Relaxed structures: Fm-3m NaCl(100) on P21/c NdS2(100)

9 cells of NaCl(100) on 4 of NdS2(100), with [01-1] along [021]; the film is strained by −3.1% and −3.5% in the plane and +1.5% along its normal. The learned potential PET-MAD placed the film on the substrate, for up to three pairs of terminations. DFT then relaxed up to 6 Å on each side of the interface, with the rest of the substrate held and the rest of the film rigid, and the same atoms of each slab alone.

The interface (63 Cl, 63 Na, 48 Nd and 96 S atoms), relaxed in r2SCAN+rVV10:
270
Lattice="8.0703 8.0378 0 -8.0703 8.0378 0 0 0 56" pbc="T T F"
S -3.091 5.035 6.675
S 0.944 5.035 6.675
S 4.979 5.035 6.675
S -6.995 9.052 6.672
S -2.96 9.052 6.672
S 1.075 9.052 6.672
S 5.11 9.052 6.672
S 0.944 13.073 6.675
Nd -0.835 2.971 7.507
Nd -5.216 6.991 7.506
Nd -1.181 6.991 7.506
Nd 2.854 6.991 7.506
Nd 6.89 6.991 7.506
Nd -4.87 11.009 7.507
Nd -0.835 11.009 7.507
Nd 3.2 11.009 7.507
S -2.639 3.16 9.747
S 1.396 3.16 9.747
S -3.415 7.18 9.748
S 0.62 7.18 9.748
S 4.655 7.18 9.748
S -2.64 11.198 9.747
S 1.396 11.198 9.747
S 0.62 15.217 9.748
S -0.625 0.851 9.79
S -1.394 4.869 9.79
S 2.641 4.869 9.79
S -4.66 8.889 9.79
S -0.625 8.889 9.79
S 3.411 8.889 9.79
S -1.394 12.907 9.79
S 2.641 12.907 9.79
Nd -3.185 5.054 12.058
Nd 0.85 5.054 12.058
Nd 4.885 5.054 12.058
Nd -6.903 9.073 12.058
Nd -2.868 9.073 12.058
Nd 1.167 9.073 12.058
Nd 5.203 9.073 12.058
Nd 0.85 13.092 12.058
S -0.964 3.005 12.798
S -5.089 7.024 12.798
S -1.054 7.024 12.798
S 2.981 7.024 12.798
S 7.016 7.024 12.798
S -4.999 11.043 12.798
S -0.964 11.043 12.798
S 3.071 11.043 12.798
S -3.071 5.022 14.953
S 0.964 5.022 14.953
S 4.999 5.022 14.953
S -7.016 9.041 14.953
S -2.981 9.041 14.953
S 1.054 9.041 14.953
S 5.089 9.041 14.953
S 0.964 13.06 14.953
Nd -0.85 2.973 15.693
Nd -5.203 6.992 15.693
Nd -1.167 6.992 15.693
Nd 2.868 6.992 15.693
Nd 6.903 6.992 15.693
Nd -4.885 11.011 15.693
Nd -0.85 11.011 15.693
Nd 3.185 11.011 15.693
S -0.626 0.858 17.945
S -2.644 3.153 17.904
S 1.391 3.153 17.904
S -1.391 4.877 17.945
S 2.644 4.877 17.945
S -3.409 7.172 17.904
S 0.626 7.172 17.904
S 4.662 7.172 17.904
S -4.662 8.896 17.945
S -0.626 8.896 17.945
S 3.409 8.896 17.945
S -2.644 11.191 17.904
S 1.391 11.191 17.904
S -1.391 12.915 17.945
S 2.644 12.915 17.945
S 0.626 15.21 17.904
Nd -3.185 5.057 20.156
Nd 0.85 5.057 20.156
Nd 4.885 5.057 20.156
Nd -6.903 9.076 20.156
Nd -2.868 9.076 20.156
Nd 1.167 9.076 20.156
Nd 5.203 9.076 20.156
Nd 0.85 13.095 20.156
S -0.964 3.008 20.897
S -5.089 7.027 20.897
S -1.054 7.027 20.897
S 2.981 7.027 20.897
S 7.016 7.027 20.897
S -4.999 11.046 20.897
S -0.964 11.046 20.897
S 3.071 11.046 20.897
S -3.071 5.025 23.051
S 0.964 5.025 23.051
S 4.999 5.025 23.051
S -7.016 9.043 23.051
S -2.981 9.043 23.051
S 1.054 9.043 23.051
S 5.089 9.043 23.051
S 0.964 13.062 23.051
Nd -0.85 2.976 23.792
Nd -5.203 6.995 23.792
Nd -1.167 6.995 23.792
Nd 2.868 6.995 23.792
Nd 6.903 6.995 23.792
Nd -4.885 11.014 23.792
Nd -0.85 11.014 23.792
Nd 3.185 11.013 23.792
S -0.634 0.867 26.026
S -2.659 3.136 26.009
S 1.39 3.153 25.997
S -1.392 4.872 26.048
S 4.664 7.146 26.03
S -3.393 7.161 26.012
S 0.632 7.172 25.989
S -0.652 8.902 26.045
S -2.652 11.168 26.031
S 1.359 11.189 25.988
S 2.644 12.921 26.029
S 0.645 15.217 25.981
S 2.671 4.875 26.052
S -4.619 8.904 26.078
S 3.412 8.897 26.053
S -1.452 12.928 26.085
Nd -3.244 5.084 28.192
Nd 0.817 5.081 28.199
Nd -6.865 9.097 28.19
Nd 1.187 9.097 28.202
Nd 5.26 9.111 28.199
Nd 0.798 13.118 28.184
Nd 4.872 5.083 28.413
Nd -2.877 9.07 28.399
S -5.164 6.998 29.033
S -1.079 6.982 29.036
S 2.877 6.996 29.047
S 7.035 7.057 29.04
S -0.906 2.981 29.099
S -4.975 11.02 29.076
S -0.927 11.03 29.064
S 3.073 11.039 29.079
Cl 4.961 5.563 31.546
Cl -3.101 8.483 31.573
Na -0.444 3.001 32.206
Na 2.287 11.05 32.238
Na 2.293 5.698 32.269
Na -5.775 8.356 32.303
Na -0.454 8.361 32.291
Cl 2.247 8.384 32.348
Na -3.129 11.042 32.294
Cl 4.963 11.044 32.345
Na -0.455 13.728 32.301
Na -3.109 5.738 32.387
Cl -0.407 5.676 32.367
Na 4.95 8.315 32.389
Cl 7.652 8.366 32.38
Cl 2.251 13.714 32.362
Cl 2.238 3.007 32.495
Cl -0.418 11.048 32.531
Cl -3.124 5.726 35.143
Na -0.41 5.665 35.146
Cl 2.297 5.701 35.14
Cl 4.942 8.322 35.142
Na 2.231 8.383 35.142
Cl -3.129 11.044 35.13
Na 4.949 11.043 35.134
Na 2.233 13.705 35.147
Cl -0.452 3.005 35.205
Na 2.226 3.008 35.195
Cl -0.472 8.348 35.152
Cl -5.775 8.35 35.151
Na 7.657 8.383 35.152
Na -0.411 11.043 35.212
Cl 2.276 11.043 35.202
Cl -0.473 13.738 35.156
Na 4.946 5.664 35.284
Na -3.123 8.385 35.275
Na -0.435 3.005 37.998
Cl 2.255 3.005 37.998
Na -3.125 5.685 37.998
Cl -0.435 5.685 37.998
Na 2.255 5.685 37.998
Cl 4.945 5.685 37.998
Na -5.816 8.364 37.998
Cl -3.125 8.364 37.998
Na -0.435 8.364 37.998
Cl 2.255 8.364 37.998
Na 4.945 8.364 37.998
Cl 7.635 8.364 37.998
Na -3.125 11.043 37.998
Cl -0.435 11.043 37.998
Na 2.255 11.043 37.998
Cl 4.945 11.043 37.998
Na -0.435 13.722 37.998
Cl 2.255 13.722 37.998
Cl -0.435 3.005 40.814
Na 2.255 3.005 40.814
Cl -3.125 5.685 40.814
Na -0.435 5.685 40.814
Cl 2.255 5.685 40.814
Na 4.945 5.685 40.814
Cl -5.816 8.364 40.814
Na -3.125 8.364 40.814
Cl -0.435 8.364 40.814
Na 2.255 8.364 40.814
Cl 4.945 8.364 40.814
Na 7.635 8.364 40.814
Cl -3.125 11.043 40.814
Na -0.435 11.043 40.814
Cl 2.255 11.043 40.814
Na 4.945 11.043 40.814
Cl -0.435 13.722 40.814
Na 2.255 13.722 40.814
Na -0.435 3.005 43.63
Cl 2.255 3.005 43.63
Na -3.125 5.685 43.63
Cl -0.435 5.685 43.63
Na 2.255 5.685 43.63
Cl 4.945 5.685 43.63
Na -5.816 8.364 43.63
Cl -3.125 8.364 43.63
Na -0.435 8.364 43.63
Cl 2.255 8.364 43.63
Na 4.945 8.364 43.63
Cl 7.635 8.364 43.63
Na -3.125 11.043 43.63
Cl -0.435 11.043 43.63
Na 2.255 11.043 43.63
Cl 4.945 11.043 43.63
Na -0.435 13.722 43.63
Cl 2.255 13.722 43.63
Cl -0.429 3.008 46.432
Cl -3.119 5.687 46.432
Cl 2.261 5.687 46.432
Cl -5.809 8.367 46.432
Cl -0.429 8.367 46.432
Cl 4.951 8.367 46.432
Cl -3.119 11.046 46.432
Cl 2.261 11.046 46.432
Cl -0.429 13.725 46.432
Na 2.266 3.012 46.464
Na -0.424 5.691 46.464
Na 4.956 5.691 46.464
Na -3.115 8.37 46.464
Na 2.266 8.37 46.464
Na 7.646 8.37 46.464
Na -0.424 11.049 46.464
Na 4.956 11.049 46.464
Na 2.266 13.729 46.464
Na -0.43 3.008 49.202
Na -3.12 5.688 49.202
Na 2.26 5.688 49.202
Na -5.81 8.367 49.202
Na -0.43 8.367 49.202
Na 4.95 8.367 49.202
Na -3.12 11.046 49.202
Na 2.26 11.046 49.202
Na -0.43 13.726 49.202
Cl 2.26 3.007 49.32
Cl -0.43 5.686 49.32
Cl 4.95 5.686 49.32
Cl -3.12 8.366 49.32
Cl 2.26 8.366 49.32
Cl 7.64 8.366 49.32
Cl -0.43 11.045 49.32
Cl 4.95 11.045 49.32
Cl 2.26 13.724 49.32

The strained slab of Fm-3m NaCl(100) alone (63 Cl and 63 Na atoms), relaxed in r2SCAN+rVV10:
126
Lattice="8.0703 8.0378 0 -8.0703 8.0378 0 0 0 30.24" pbc="T T F"
Cl 2.236 3.005 6.622
Cl -0.453 5.685 6.619
Cl 4.926 5.685 6.621
Cl -3.143 8.364 6.622
Cl 2.237 8.364 6.623
Cl 7.617 8.365 6.621
Cl -0.454 11.044 6.617
Cl 4.927 11.044 6.619
Cl 2.236 13.723 6.622
Na -0.455 3.006 6.741
Na -3.144 5.687 6.739
Na 2.235 5.687 6.743
Na -5.833 8.365 6.746
Na -0.454 8.366 6.743
Na 4.927 8.366 6.746
Na -3.145 11.044 6.743
Na 2.238 11.045 6.74
Na -0.453 13.726 6.738
Cl -0.456 3.004 9.501
Na 2.235 3.006 9.465
Cl -3.145 5.685 9.501
Na -0.456 5.685 9.46
Cl 2.233 5.682 9.502
Na 4.924 5.687 9.459
Cl -5.834 8.363 9.504
Na -3.143 8.366 9.467
Cl -0.454 8.363 9.501
Na 2.236 8.363 9.46
Cl 4.925 8.363 9.501
Na 7.614 8.367 9.46
Cl -3.144 11.043 9.5
Na -0.456 11.044 9.455
Cl 2.235 11.042 9.498
Na 4.927 11.043 9.461
Cl -0.456 13.724 9.5
Na 2.234 13.723 9.457
Na -0.458 3.005 12.3
Cl 2.232 3.005 12.3
Na -3.148 5.685 12.3
Cl -0.458 5.685 12.3
Na 2.232 5.685 12.3
Cl 4.922 5.685 12.3
Na -5.838 8.364 12.3
Cl -3.148 8.364 12.3
Na -0.458 8.364 12.3
Cl 2.232 8.364 12.3
Na 4.922 8.364 12.3
Cl 7.612 8.364 12.3
Na -3.148 11.043 12.3
Cl -0.458 11.043 12.3
Na 2.232 11.043 12.3
Cl 4.922 11.043 12.3
Na -0.458 13.723 12.3
Cl 2.232 13.722 12.3
Cl -0.458 3.005 15.117
Na 2.232 3.005 15.117
Cl -3.148 5.685 15.117
Na -0.458 5.685 15.117
Cl 2.232 5.685 15.117
Na 4.922 5.685 15.117
Cl -5.838 8.364 15.117
Na -3.148 8.364 15.117
Cl -0.458 8.364 15.117
Na 2.232 8.364 15.117
Cl 4.922 8.364 15.117
Na 7.612 8.364 15.117
Cl -3.148 11.043 15.117
Na -0.458 11.043 15.117
Cl 2.232 11.043 15.117
Na 4.922 11.043 15.117
Cl -0.458 13.723 15.117
Na 2.232 13.722 15.117
Na -0.458 3.005 17.933
Cl 2.232 3.005 17.933
Na -3.148 5.685 17.933
Cl -0.458 5.685 17.933
Na 2.232 5.685 17.933
Cl 4.922 5.685 17.933
Na -5.838 8.364 17.933
Cl -3.148 8.364 17.933
Na -0.458 8.364 17.933
Cl 2.232 8.364 17.933
Na 4.922 8.364 17.933
Cl 7.612 8.364 17.933
Na -3.148 11.043 17.933
Cl -0.458 11.043 17.933
Na 2.232 11.043 17.933
Cl 4.922 11.043 17.933
Na -0.458 13.723 17.933
Cl 2.232 13.722 17.933
Cl -0.451 3.008 20.735
Cl -3.141 5.687 20.735
Cl 2.239 5.687 20.735
Cl -5.832 8.367 20.735
Cl -0.451 8.367 20.735
Cl 4.929 8.367 20.735
Cl -3.141 11.046 20.735
Cl 2.239 11.046 20.735
Cl -0.451 13.725 20.735
Na 2.243 3.012 20.767
Na -0.447 5.691 20.767
Na 4.933 5.691 20.767
Na -3.137 8.37 20.767
Na 2.243 8.37 20.767
Na 7.623 8.37 20.767
Na -0.447 11.05 20.767
Na 4.933 11.05 20.767
Na 2.243 13.729 20.767
Na -0.453 3.009 23.505
Na -3.143 5.688 23.505
Na 2.237 5.688 23.505
Na -5.833 8.367 23.505
Na -0.453 8.367 23.505
Na 4.927 8.367 23.505
Na -3.143 11.046 23.505
Na 2.237 11.046 23.505
Na -0.453 13.726 23.505
Cl 2.238 3.007 23.623
Cl -0.452 5.687 23.623
Cl 4.928 5.687 23.623
Cl -3.143 8.366 23.623
Cl 2.238 8.366 23.623
Cl 7.618 8.366 23.623
Cl -0.453 11.045 23.623
Cl 4.928 11.045 23.623
Cl 2.238 13.724 23.623
